Relaxed structures from a DFT study of the gas-phase addition Ta((CH3)3CN)(N(CH3)2)3 + N2H4 → Ta((CH3)3CNH)(N(CH3)2)3(NH2NH)

They can include metastable forms and fragments. Learned potentials proposed many of the starting structures.

A free molecule (10 C, 31 H, 6 N and 1 Ta atoms, singlet), relaxed in ωB97X-D3(BJ):
48
pbc="F F F"
Ta -0.329 -0.002 0.591
C 0.005 -2.49 -2.659
H -0.788 -1.746 -2.826
H 0.463 -2.737 -3.631
H -0.463 -3.405 -2.259
C 1.043 -1.941 -1.665
C 1.679 -0.672 -2.242
H 0.91 0.073 -2.483
H 2.375 -0.222 -1.517
H 2.239 -0.903 -3.162
C 2.138 -2.998 -1.443
H 2.625 -3.274 -2.392
H 2.912 -2.619 -0.757
H 1.71 -3.913 -1.002
N 0.391 -1.644 -0.386
H 0.197 -2.507 0.111
C -1.067 1.254 3.289
H -0.133 0.718 3.517
H -0.999 2.26 3.748
H -1.895 0.724 3.81
N -1.279 1.328 1.859
C -2.459 2.104 1.55
H -2.396 3.129 1.968
H -3.386 1.655 1.974
H -2.593 2.185 0.463
C 1.736 1.986 1.748
H 2.116 1.962 2.788
H 2.513 2.48 1.13
H 0.828 2.601 1.729
N 1.46 0.646 1.254
C 2.668 -0.164 1.329
H 3.484 0.277 0.722
H 2.472 -1.178 0.964
H 3.037 -0.23 2.371
C -2.007 0.729 -1.942
H -1.651 0.706 -2.991
H -2.797 1.506 -1.884
H -2.466 -0.243 -1.72
N -0.923 1.001 -1.028
C -0.271 2.266 -1.317
H -0.968 3.119 -1.197
H 0.581 2.433 -0.642
H 0.117 2.293 -2.353
N -1.253 -1.528 1.686
H -1.553 -1.345 2.637
N -2.306 -1.123 0.783
H -2.64 -1.912 0.244
H -3.075 -0.64 1.232

The reactants' complex (10 C, 31 H, 6 N and 1 Ta atoms, singlet), relaxed in ωB97X-D3(BJ):
48
pbc="F F F"
Ta 0.178 -0.345 0.318
C 0.575 1.91 -2.93
H 1.268 1.147 -3.32
H 0.299 2.582 -3.76
H 1.094 2.504 -2.16
C -0.666 1.235 -2.324
C -1.388 0.412 -3.401
H -2.295 -0.054 -2.985
H -0.73 -0.389 -3.773
H -1.686 1.046 -4.252
C -1.613 2.305 -1.758
H -1.093 2.896 -0.987
H -1.967 2.991 -2.546
H -2.49 1.825 -1.294
N -0.239 0.363 -1.261
C 2.417 -2.012 -1.122
H 2.263 -1.239 -1.889
H 2.094 -2.979 -1.559
H 3.505 -2.095 -0.921
N 1.671 -1.686 0.073
C 1.797 -2.691 1.108
H 1.417 -3.68 0.782
H 2.85 -2.825 1.43
H 1.223 -2.406 2.007
C -2.363 -2.02 -0.298
H -2.326 -3.123 -0.402
H -2.157 -1.579 -1.281
H -3.4 -1.756 -0.004
N -1.4 -1.543 0.674
C -1.64 -2.118 1.982
H -2.67 -1.911 2.333
H -0.95 -1.696 2.73
H -1.509 -3.219 1.984
C 0.794 0.73 3.181
H 1.029 1.745 3.565
H 0.375 0.158 4.035
H 1.752 0.248 2.918
N -0.103 0.752 2.048
C -1.403 1.298 2.379
H -1.333 2.342 2.746
H -1.916 0.708 3.167
H -2.054 1.299 1.492
N 2.116 1.125 0.306
H 2.828 0.768 0.937
H 2.458 1.021 -0.643
N 1.801 2.495 0.533
H 1.008 2.484 1.17
H 2.579 2.978 0.97
